Relaxed point defects in AgInMg2Se4 (Pmn21)

Each is one defect in a periodic cell, named by the atoms that it adds and removes. Nearby atoms may have rearranged, and its site needn't be the most stable one. Unless it was free, the lattice is the bulk crystal's, which may come from another functional.

Mg in place of one In atom (Ag12In11Mg25Se48, charge -1), relaxed in r2SCAN:
96
Lattice="8.5807 7.2989 -6.9513 -8.5807 7.2989 -6.9513 0 14.5978 6.9513" pbc="T T T"
Se 0.001 13.263 -11.293
Mg -2.158 12.177 -10.419
Mg 2.161 12.176 -10.42
Ag -0.004 15.791 -10.403
Se -4.291 8.613 -7.813
Se 4.292 8.612 -7.814
Se -2.131 12.142 -7.839
Se 2.134 12.142 -7.84
Se -4.296 15.918 -7.814
Se 4.296 15.916 -7.815
Se -2.125 19.427 -7.847
Se 2.127 19.428 -7.848
Se 0.002 8.509 -7.731
Se 0.002 15.805 -7.732
Se 0.001 23.106 -7.74
Mg -6.435 9.779 -6.965
Mg 6.438 9.776 -6.966
In 0.002 13.325 -6.951
Mg -2.145 17.014 -6.954
Mg 2.148 17.016 -6.953
In 0.001 20.623 -6.972
Mg -2.144 9.724 -6.948
Mg 2.146 9.725 -6.947
Ag -4.363 13.376 -6.932
Ag 4.368 13.373 -6.934
In 0.002 27.945 -6.946
Se 2.162 9.749 -4.37
Se -6.405 9.755 -4.372
Se -2.163 9.751 -4.371
Se 6.404 9.758 -4.375
Se -6.416 17.059 -4.373
Se -2.174 17.056 -4.371
Se 2.172 17.053 -4.37
Se 6.413 17.062 -4.375
Se 0 20.567 -4.36
Se -2.175 24.359 -4.369
Se 2.173 24.356 -4.366
Se 0.001 5.972 -4.335
Se -4.283 6.084 -4.254
Se 4.284 6.084 -4.254
Se 0.001 13.261 -4.343
Se -4.296 13.375 -4.254
Se 4.295 13.375 -4.255
Se -4.291 20.688 -4.249
Se 4.291 20.687 -4.249
In -4.292 8.563 -3.467
In 4.291 8.563 -3.467
Mg -6.476 12.185 -3.491
Mg -2.157 12.163 -3.471
Mg 2.157 12.162 -3.471
Mg 6.475 12.186 -3.49
In -4.301 15.851 -3.485
In 4.3 15.851 -3.486
Mg -6.429 19.464 -3.473
Mg -2.147 19.471 -3.479
Mg 2.148 19.469 -3.48
Mg 6.43 19.466 -3.473
In -4.3 23.167 -3.462
In 4.299 23.167 -3.463
Mg -2.147 4.874 -3.413
Mg 2.149 4.873 -3.413
Ag -0.003 8.482 -3.358
Ag -0.004 15.78 -3.442
Ag -0.005 23.079 -3.441
Se -2.062 4.841 -0.89
Se 2.067 4.844 -0.89
Se -2.131 12.138 -0.89
Se 2.134 12.139 -0.89
Se -4.293 15.926 -0.875
Se 4.293 15.926 -0.875
Se -6.463 19.431 -0.893
Se -2.113 19.433 -0.901
Se 2.114 19.433 -0.903
Se 6.465 19.431 -0.892
Se 0.002 1.22 -0.771
Se 0.002 15.805 -0.777
Se 0.001 8.488 -0.734
Mg 0.001 6.047 0.01
Mg -2.096 9.7 -0.02
Mg 2.097 9.701 -0.018
In 0.001 13.319 -0.004
Ag -4.296 13.411 0.038
Ag 4.299 13.412 0.039
Mg -6.444 17.018 0.004
Mg -2.14 17.021 -0.001
Mg 2.142 17.022 0.001
Mg 6.446 17.017 0.002
In 0.001 20.632 0.023
Ag -4.287 20.702 0.039
Ag 4.288 20.701 0.04
Se -0.001 5.944 2.573
Se 0.001 13.269 2.605
Se -2.169 17.066 2.575
Se 2.167 17.065 2.578
Ag -0.005 8.424 3.476
Ag -0.003 15.788 3.52

One Ag vacancy (Ag11In12Mg24Se48, charge -1), relaxed in r2SCAN:
95
Lattice="8.5807 7.2989 -6.9513 -8.5807 7.2989 -6.9513 0 14.5978 6.9513" pbc="T T T"
Se -0.001 13.393 -11.243
Mg -2.104 12.213 -10.437
Mg 2.102 12.213 -10.437
Se -0.001 15.802 -7.874
Se -4.295 8.627 -7.81
Se 4.296 8.628 -7.808
Se -2.108 12.132 -7.849
Se 2.109 12.133 -7.848
Se -4.288 15.924 -7.826
Se 4.287 15.924 -7.828
Se -2.123 19.422 -7.845
Se 2.124 19.42 -7.846
Se 0 8.507 -7.727
Se 0 23.106 -7.724
In 0 13.398 -6.976
Mg -2.087 16.975 -6.986
Mg 2.086 16.974 -6.987
In 0.001 20.618 -6.963
Mg -6.45 9.713 -6.878
Mg -2.14 9.733 -6.941
Mg 2.141 9.734 -6.94
Mg 6.452 9.714 -6.874
Ag -4.281 13.405 -6.923
Ag 4.282 13.406 -6.923
In 0 27.946 -6.86
Se -2.174 9.746 -4.364
Se 2.171 9.746 -4.363
Se 0 13.263 -4.356
Se -6.413 17.063 -4.37
Se -2.175 17.054 -4.386
Se 2.171 17.053 -4.386
Se 6.41 17.063 -4.371
Se 0 20.571 -4.35
Se -2.174 24.371 -4.369
Se 2.169 24.37 -4.367
Se -0.001 5.959 -4.342
Se -6.507 9.695 -4.325
Se 6.507 9.695 -4.322
Se -4.299 13.373 -4.253
Se 4.299 13.373 -4.252
Se -4.291 20.691 -4.252
Se 4.29 20.692 -4.251
Se -4.291 6.087 -4.241
Se 4.289 6.087 -4.241
Mg -2.161 4.873 -3.462
Mg 2.16 4.874 -3.463
In -4.347 8.59 -3.498
In 4.344 8.59 -3.496
Mg -6.433 12.1 -3.493
Mg 6.433 12.101 -3.492
Mg -2.147 12.163 -3.49
Mg 2.147 12.163 -3.49
Ag -0.004 15.777 -3.46
In -4.291 15.851 -3.483
In 4.288 15.852 -3.484
Mg -6.432 19.475 -3.462
Mg -2.151 19.464 -3.483
Mg 2.15 19.463 -3.483
Mg 6.431 19.475 -3.462
In -4.29 23.172 -3.461
In 4.286 23.173 -3.459
Ag -0.004 8.483 -3.439
Ag -0.007 23.094 -3.443
Se -2.12 4.822 -0.883
Se 2.121 4.822 -0.885
Se -2.121 12.131 -0.902
Se 2.121 12.131 -0.902
Se -4.293 15.925 -0.874
Se 4.292 15.925 -0.874
Se -6.476 19.442 -0.889
Se -2.122 19.434 -0.901
Se 2.123 19.434 -0.9
Se 6.477 19.442 -0.89
Se 0 1.209 -0.784
Se -0.001 8.5 -0.77
Se 0 15.807 -0.787
In 0.001 6.019 0.014
Mg -2.149 9.712 -0.004
Mg 2.148 9.712 -0.003
In 0 13.327 -0.005
Ag -4.296 13.405 0.032
Ag 4.296 13.405 0.032
Mg -6.442 17.034 0.005
Mg -2.141 17.021 -0.001
Mg 2.141 17.021 -0.001
Mg 6.443 17.033 0.003
In 0 20.63 0.004
Ag 4.3 20.705 0.049
Ag -4.299 20.706 0.05
Se 0 5.963 2.616
Se 0 13.269 2.598
Se -2.171 17.058 2.575
Se 2.166 17.057 2.575
Ag -0.003 8.478 3.511
Ag -0.005 15.784 3.522
